Relaxed crystal structures

NbS2 (R3m), relaxed in r2SCAN+rVV10:
{"group": "R3m", "cell": {"a": 3.34, "c": 18.383}, "sites": [["Nb", "3a", 0, 0, 0], ["S", "3a", 0, 0, 0.2487], ["S", "3a", 0, 0, 0.4183]]}

TaNbS4 (Pm), relaxed in r2SCAN+rVV10:
{"group": "Pm", "cell": {"a": 5.774, "b": 3.332, "c": 6.441, "beta": 107.4}, "sites": [["Nb", "1a", 0, 0, 0], ["Ta", "1b", 0.5038, 0.5, 0], ["S", "1a", 0.4197, 0, 0.2525], ["S", "1a", 0.2513, 0, 0.7481], ["S", "1b", 0.9168, 0.5, 0.2555], ["S", "1b", 0.7464, 0.5, 0.7453]]}

NbMoS (P4/nmm), relaxed in r2SCAN+rVV10:
{"group": "P4/nmm", "origin": 2, "cell": {"a": 3.277, "c": 9.198}, "sites": [["Mo", "2c", 0.25, 0.25, 0.0758], ["Nb", "2c", 0.25, 0.25, 0.741], ["S", "2c", 0.25, 0.25, 0.3633]]}

TiNb2S9 (P21/m), relaxed in r2SCAN+rVV10:
{"group": "P2_1/m", "cell": {"a": 4.996, "b": 10.105, "c": 9.08, "beta": 97.39}, "sites": [["Ti", "2e", 0.2871, 0.25, 0.6565], ["Nb", "4f", 0.2847, 0.5969, 0.6484], ["S", "2e", 0.7655, 0.25, 0.5635], ["S", "2e", 0.4663, 0.25, 0.1654], ["S", "2e", 0.8684, 0.25, 0.161], ["S", "4f", 0.7614, 0.5889, 0.5484], ["S", "4f", 0.4704, 0.5804, 0.1802], ["S", "4f", 0.8748, 0.5809, 0.1771]]}

NbS2 (Ama2), relaxed in r2SCAN+rVV10:
{"group": "Ama2", "cell": {"a": 12.689, "b": 15.299, "c": 8.846}, "sites": [["Nb", "4b", 0.25, 0.0321, 0], ["Nb", "4b", 0.25, 0.1038, 0.3606], ["Nb", "4b", 0.25, 0.1733, 0.7165], ["Nb", "4b", 0.25, 0.2447, 0.0739], ["Nb", "4b", 0.25, 0.3172, 0.4308], ["Nb", "4b", 0.25, 0.3893, 0.788], ["Nb", "4b", 0.25, 0.4605, 0.1453], ["S", "8c", 0.1265, 0.2223, 0.2894], ["S", "8c", 0.127, 0.0782, 0.5734], ["S", "8c", 0.1268, 0.1512, 0.9307], ["S", "8c", 0.1273, 0.3641, 0.0021], ["S", "8c", 0.1268, 0.4365, 0.3593], ["S", "8c", 0.1275, 0.2932, 0.645], ["S", "8c", 0.1285, 0.0085, 0.216]]}

NbS2 (P-62c), relaxed in r2SCAN+rVV10:
{"group": "P-62c", "cell": {"a": 12.053, "c": 12.701}, "sites": [["Nb", "2b", 0, 0, 0.25], ["Nb", "6h", 0.077, 0.3072, 0.25], ["Nb", "6h", 0.1544, 0.6161, 0.25], ["Nb", "6h", 0.3082, 0.2312, 0.25], ["Nb", "6h", 0.5386, 0.1539, 0.25], ["S", "4f", "1/3", "2/3", 0.1267], ["S", "12i", 0.4097, 0.9733, 0.128], ["S", "12i", 0.4877, 0.2821, 0.1269], ["S", "12i", 0.6417, 0.8979, 0.1269], ["S", "12i", 0.8724, 0.82, 0.1273]]}

NbSbS4 (Cmm2), relaxed in r2SCAN+rVV10:
{"group": "Cmm2", "cell": {"a": 8.647, "b": 7.591, "c": 4.725}, "sites": [["Nb", "2a", 0, 0, 0.5], ["Sb", "2b", 0, 0.5, 0.6516], ["S", "4d", 0.1951, 0, 0.8096], ["S", "4e", 0, 0.2782, 0.274]]}
